Relaxed structures: Pmc21 AlGaN2(010) [wurtzite (10-10)] on P2/c NiWO4(010)

3 cells of AlGaN2(010) on 1 of NiWO4(010), with [001] along [001]; the film is strained by −3.2% and −4.0% in the plane and +2.5% along its normal. The learned potential PET-MAD placed the film on the substrate, for up to three pairs of terminations. DFT then relaxed up to 6 Å on each side of the interface, with the rest of the substrate held and the rest of the film rigid, and the same atoms of each slab alone.

The strained slab of Pmc21 AlGaN2(010) [wurtzite (10-10)] alone (24 Al, 24 Ga and 48 N atoms), relaxed in r2SCAN+rVV10:
96
Lattice="4.89 0 0 -0.0401 9.1138 0 0 0 33.6" pbc="T T F"
N 3.555 1.779 6.592
N 3.542 4.817 6.592
N 3.528 7.855 6.592
Ga 1.774 1.781 6.822
Ga 1.76 4.819 6.822
Ga 1.747 7.857 6.822
Al 4.066 0.263 7.451
Al 4.052 3.3 7.451
Al 4.039 6.338 7.451
N 1.02 0.259 7.6
N 1.006 3.297 7.6
N 0.993 6.335 7.6
N 3.488 0.262 9.298
N 3.475 3.299 9.298
N 3.461 6.337 9.298
Al 1.642 0.262 9.402
Al 1.629 3.299 9.402
Al 1.615 6.337 9.402
N 1.09 1.779 10.301
Ga 4.056 1.782 10.297
N 1.076 4.817 10.301
Ga 4.043 4.82 10.297
N 1.063 7.855 10.301
Ga 4.029 7.858 10.297
Ga 1.62 1.781 12.152
N 3.541 1.784 12.17
Ga 1.607 4.819 12.152
N 3.528 4.821 12.17
Ga 1.593 7.857 12.152
N 3.515 7.859 12.17
Al 4.078 0.265 13.101
Al 4.064 3.303 13.101
Al 4.051 6.341 13.101
N 1.041 0.257 13.156
N 1.028 3.295 13.156
N 1.014 6.332 13.156
Al 1.632 0.265 14.93
N 3.486 0.257 14.875
Al 1.619 3.303 14.93
N 3.473 3.295 14.875
Al 1.605 6.341 14.93
N 3.459 6.333 14.875
N 1.094 1.784 15.861
Ga 4.063 1.782 15.879
N 1.081 4.822 15.861
Ga 4.05 4.82 15.879
N 1.067 7.86 15.861
Ga 4.036 7.858 15.879
Ga 1.62 1.781 17.721
N 3.541 1.784 17.739
Ga 1.607 4.819 17.721
N 3.528 4.821 17.739
Ga 1.593 7.857 17.721
N 3.515 7.859 17.739
N 1.041 0.257 18.725
Al 4.078 0.265 18.67
N 1.028 3.295 18.725
Al 4.064 3.303 18.67
N 1.014 6.332 18.725
Al 4.051 6.341 18.67
N 3.486 0.257 20.444
N 3.473 3.295 20.444
N 3.459 6.333 20.444
Al 1.632 0.265 20.499
Al 1.619 3.303 20.499
Al 1.605 6.341 20.499
N 1.094 1.784 21.43
Ga 4.063 1.782 21.448
N 1.081 4.822 21.43
Ga 4.05 4.82 21.448
N 1.067 7.86 21.43
Ga 4.036 7.858 21.448
Ga 1.607 1.784 23.299
N 3.532 1.779 23.299
Ga 1.593 4.821 23.299
N 3.519 4.817 23.299
Ga 1.58 7.859 23.299
N 3.505 7.855 23.299
Al 4.088 0.262 24.192
Al 4.075 3.3 24.192
Al 4.061 6.338 24.192
N 1.044 0.263 24.301
N 1.03 3.301 24.301
N 1.017 6.339 24.301
N 3.471 0.26 25.997
N 3.458 3.297 25.997
N 3.444 6.335 25.997
Al 1.63 0.262 26.139
Al 1.616 3.3 26.139
Al 1.603 6.338 26.139
Ga 4.233 1.781 26.76
Ga 4.22 4.819 26.76
Ga 4.207 7.857 26.76
N 1.123 1.779 27.002
N 1.11 4.817 27.002
N 1.097 7.855 27.002
